Relaxed structures from a DFT study of SiH4 adsorbed on Ge(111), with one H on each top Ge atom

They can include metastable forms and reference structures, such as a clean host or a free molecule. Learned potentials proposed many of the starting structures, and made any amorphous part.

A slab (Ge54H22Si), relaxed in r2SCAN+rVV10 with the first 27 atoms held:
77
Lattice="11.9997 0 0 -5.9999 10.3921 0 0 0 27" pbc="T T F"
H 0 0 5
H 4 0 5
H 8 0 5
H -2 3.464 5
H 2 3.464 5
H 6 3.464 5
H -4 6.928 5
H 0 6.928 5
H 4 6.928 5
Ge 0 0 6.541
Ge 4 0 6.541
Ge 8 0 6.541
Ge -2 3.464 6.541
Ge 2 3.464 6.541
Ge 6 3.464 6.541
Ge -4 6.928 6.541
Ge 0 6.928 6.541
Ge 4 6.928 6.541
Ge 0 2.309 7.358
Ge 4 2.309 7.358
Ge 8 2.309 7.358
Ge -2 5.773 7.358
Ge 2 5.773 7.358
Ge 6 5.773 7.358
Ge -4 9.237 7.358
Ge 0 9.237 7.358
Ge 4 9.237 7.358
Ge 0.002 2.308 9.794
Ge 4.002 2.308 9.794
Ge 8.002 2.308 9.794
Ge -1.998 5.771 9.794
Ge 2.002 5.771 9.794
Ge 6.002 5.773 9.797
Ge -4.001 9.235 9.796
Ge 0.002 9.237 9.79
Ge 4.005 9.235 9.796
Ge 2.004 1.152 10.61
Ge 6.004 1.152 10.607
Ge 10.004 1.152 10.61
Ge 0.004 4.616 10.611
Ge 4.005 4.616 10.613
Ge 8.003 4.616 10.613
Ge -1.995 8.081 10.603
Ge 2.002 8.082 10.602
Ge 6.004 8.079 10.629
Ge 2.006 1.151 13.049
Ge 6.005 1.151 13.045
Ge 10.005 1.151 13.05
Ge -1.99 8.082 13.039
Ge 2.001 8.082 13.037
Ge 0.006 4.615 13.051
Ge 4.005 4.612 13.053
Ge 8.006 4.614 13.054
Ge 6.006 8.078 13.078
Ge 0.007 0.002 13.84
Ge -1.992 3.458 13.835
Ge 2.006 3.458 13.835
Ge 6.008 3.456 13.834
Ge -3.978 6.923 13.834
Ge 0.007 6.926 13.827
Ge 3.992 6.923 13.829
Ge -1.992 10.387 13.829
Ge 2.006 10.387 13.829
H 0.01 0.024 15.381
H 6.009 3.432 15.375
H -1.99 3.456 15.377
H 2.009 3.456 15.377
H -3.924 6.923 15.374
H 0.01 6.931 15.369
H 3.934 6.923 15.369
H -1.989 10.381 15.371
H 2.007 10.38 15.371
H 6.006 5.692 16.708
H 5.981 8.112 16.803
Si 5.837 6.867 17.595
H 4.489 6.83 18.211
H 6.871 6.835 18.657

A slab (Ge54H22Si), relaxed in r2SCAN+rVV10 with the first 27 atoms held:
77
Lattice="11.9997 0 0 -5.9999 10.3921 0 0 0 27" pbc="T T F"
H 0 0 5
H 4 0 5
H 8 0 5
H -2 3.464 5
H 2 3.464 5
H 6 3.464 5
H -4 6.928 5
H 0 6.928 5
H 4 6.928 5
Ge 0 0 6.541
Ge 4 0 6.541
Ge 8 0 6.541
Ge -2 3.464 6.541
Ge 2 3.464 6.541
Ge 6 3.464 6.541
Ge -4 6.928 6.541
Ge 0 6.928 6.541
Ge 4 6.928 6.541
Ge 0 2.309 7.358
Ge 4 2.309 7.358
Ge 8 2.309 7.358
Ge -2 5.773 7.358
Ge 2 5.773 7.358
Ge 6 5.773 7.358
Ge -4 9.237 7.358
Ge 0 9.237 7.358
Ge 4 9.237 7.358
Ge 0.004 2.307 9.791
Ge 4.003 2.307 9.793
Ge 8.002 2.308 9.794
Ge -1.998 5.772 9.794
Ge 2.003 5.775 9.796
Ge 6.003 5.771 9.794
Ge -3.997 9.236 9.793
Ge 0.005 9.234 9.797
Ge 4 9.234 9.796
Ge 2.004 1.152 10.61
Ge 6.003 1.152 10.611
Ge 10.005 1.152 10.605
Ge 0.004 4.615 10.604
Ge 4.004 4.616 10.608
Ge 8.004 4.616 10.611
Ge -1.996 8.081 10.611
Ge 2.003 8.08 10.63
Ge 6.004 8.081 10.608
Ge 2.006 1.15 13.049
Ge 10.009 1.153 13.042
Ge 0.006 4.61 13.041
Ge 4.006 4.614 13.047
Ge 6.007 8.079 13.046
Ge 6.005 1.152 13.05
Ge 8.006 4.615 13.051
Ge -1.996 8.08 13.05
Ge 2.006 8.079 13.079
Ge 8.011 0.008 13.834
Ge -1.992 3.459 13.829
Ge 2.008 3.46 13.83
Ge 6.007 3.46 13.833
Ge -3.993 6.924 13.833
Ge -0.002 6.913 13.83
Ge 4.016 6.918 13.837
Ge -5.993 10.387 13.83
Ge -1.993 10.388 13.835
H 3.998 0.002 15.376
H 8.03 0.053 15.374
H -1.985 3.456 15.371
H 2.008 3.461 15.372
H 6.008 3.458 15.375
H -3.992 6.924 15.375
H -0.031 6.872 15.37
H 4.047 6.901 15.378
H -5.994 10.385 15.372
H 2.1 8.035 16.648
H -0.012 9.194 16.931
Si 1.074 8.465 17.628
H 0.513 7.272 18.307
H 1.7 9.359 18.632

A slab (Ge54H22Si), relaxed in r2SCAN+rVV10 with the first 27 atoms held:
77
Lattice="11.9997 0 0 -5.9999 10.3921 0 0 0 27" pbc="T T F"
H 0 0 5
H 4 0 5
H 8 0 5
H -2 3.464 5
H 2 3.464 5
H 6 3.464 5
H -4 6.928 5
H 0 6.928 5
H 4 6.928 5
Ge 0 0 6.541
Ge 4 0 6.541
Ge 8 0 6.541
Ge -2 3.464 6.541
Ge 2 3.464 6.541
Ge 6 3.464 6.541
Ge -4 6.928 6.541
Ge 0 6.928 6.541
Ge 4 6.928 6.541
Ge 0 2.309 7.358
Ge 4 2.309 7.358
Ge 8 2.309 7.358
Ge -2 5.773 7.358
Ge 2 5.773 7.358
Ge 6 5.773 7.358
Ge -4 9.237 7.358
Ge 0 9.237 7.358
Ge 4 9.237 7.358
Ge -0.001 2.306 9.796
Ge 4.002 2.309 9.788
Ge 8.006 2.307 9.796
Ge -1.997 5.772 9.794
Ge 2.002 5.772 9.794
Ge 6.003 5.772 9.794
Ge -3.998 9.234 9.794
Ge 0.003 9.235 9.794
Ge 4.002 9.238 9.797
Ge 2.006 1.154 10.6
Ge 6.002 1.154 10.601
Ge 10.004 1.15 10.628
Ge 0.004 4.616 10.611
Ge 4.004 4.615 10.605
Ge 8.004 4.616 10.611
Ge -1.996 8.08 10.611
Ge 2.005 8.08 10.615
Ge 6.003 8.08 10.615
Ge 2.012 1.154 13.035
Ge 6.001 1.153 13.036
Ge 4.006 4.614 13.042
Ge 10.006 1.149 13.077
Ge 0.006 4.614 13.05
Ge 8.006 4.613 13.05
Ge -1.994 8.078 13.051
Ge 2.006 8.078 13.056
Ge 6.008 8.077 13.057
Ge -1.992 3.464 13.842
Ge 2.009 3.458 13.827
Ge 6.005 3.458 13.828
Ge -3.99 6.92 13.836
Ge 0.007 6.921 13.835
Ge 4.008 6.918 13.834
Ge -5.976 10.388 13.83
Ge -1.993 10.389 13.826
Ge 1.992 10.389 13.832
H 0.091 0 15.369
H 4.009 0.004 15.368
H 7.935 0 15.371
H 2.014 3.449 15.369
H -1.99 3.481 15.383
H 6.005 3.451 15.37
H -3.987 6.919 15.378
H 0.007 6.918 15.378
H 4.01 6.883 15.374
H 4.016 9.13 16.534
H 10.029 1.132 16.904
Si 4.106 10.196 17.559
H 5.397 10.076 18.279
H 2.984 10.052 18.517
